Relaxed structures from a DFT study of the gas-phase insertion Si2H6 + SiH2 → Si3H8

They can include metastable forms and fragments. Learned potentials proposed many of the starting structures.

A free molecule (8 H and 3 Si atoms, singlet), relaxed in ωB97X-D3(BJ):
11
pbc="F F F"
Si -1.411 -0.708 -1.122
H -1.026 -2.139 -0.99
H -2.529 -0.43 -0.18
H -1.886 -0.467 -2.511
Si 0.406 0.651 -0.609
H 1.521 0.379 -1.558
H 0.015 2.082 -0.745
Si 1.114 0.233 1.567
H 0.005 0.503 2.521
H 1.516 -1.193 1.7
H 2.274 1.091 1.927

The reactants' complex (8 H and 3 Si atoms, singlet), relaxed in ωB97X-D3(BJ):
11
pbc="F F F"
Si 0.589 0.353 -0.817
H -0.561 -0.597 -1.411
H 1.622 -0.329 -1.653
H 0.425 1.732 -1.33
Si 1.025 0.166 1.455
H 2.487 0.082 1.728
H 0.372 -1.072 1.948
H 0.458 1.356 2.135
Si -1.871 -0.085 -0.34
H -2.609 -0.04 -1.656
H -1.937 -1.567 -0.059
